Relaxed structures from a DFT study of the gas-phase oxidative addition NbCp(CO)3 + SiH4 → NbH(SiH3)Cp(CO)3

They can include metastable forms and fragments. Learned potentials proposed many of the starting structures.

A free molecule (8 C, 9 H, 1 Nb, 3 O and 1 Si atoms, singlet), relaxed in ωB97X-D3(BJ):
22
pbc="F F F"
Nb 0.125 -0.452 -0.225
C -2.153 0.293 -0.233
H -2.97 -0.352 0.092
C -1.686 0.433 -1.565
H -2.068 -0.1 -2.435
C -0.632 1.383 -1.569
H -0.08 1.719 -2.446
C -0.439 1.837 -0.227
H 0.275 2.59 0.102
C -1.382 1.161 0.601
H -1.511 1.308 1.672
C -0.505 -1.782 1.28
O -0.83 -2.491 2.113
C 2.036 0.034 -0.963
O 3.08 0.302 -1.338
C 0.052 -2.045 -1.597
O 0.006 -2.906 -2.346
H 1.351 -1.708 0.145
Si 1.599 0.07 1.869
H 1.164 1.384 2.447
H 1.505 -0.9 3
H 3.064 0.221 1.623

The products' complex (8 C, 9 H, 1 Nb, 3 O and 1 Si atoms, singlet), relaxed in ωB97X-D3(BJ):
22
pbc="F F F"
Nb 0.061 -0.084 0.005
C -0.021 2.197 0.725
H 0.487 2.54 1.626
C 0.521 2.219 -0.586
H 1.521 2.549 -0.861
C -0.468 1.721 -1.474
H -0.363 1.634 -2.555
C -1.632 1.392 -0.715
H -2.578 1.034 -1.117
C -1.354 1.688 0.655
H -2.048 1.598 1.488
C -1.488 -1.35 0.592
O -2.374 -2 0.913
C 0.142 -1.084 -1.863
O 0.18 -1.564 -2.896
C 0.91 -0.26 1.94
O 1.369 -0.289 2.983
Si 1.142 -2.504 0.31
H 2.224 -2.513 1.332
H 0.191 -3.576 0.734
H 1.765 -3.006 -0.945
H 1.814 -0.34 -0.292
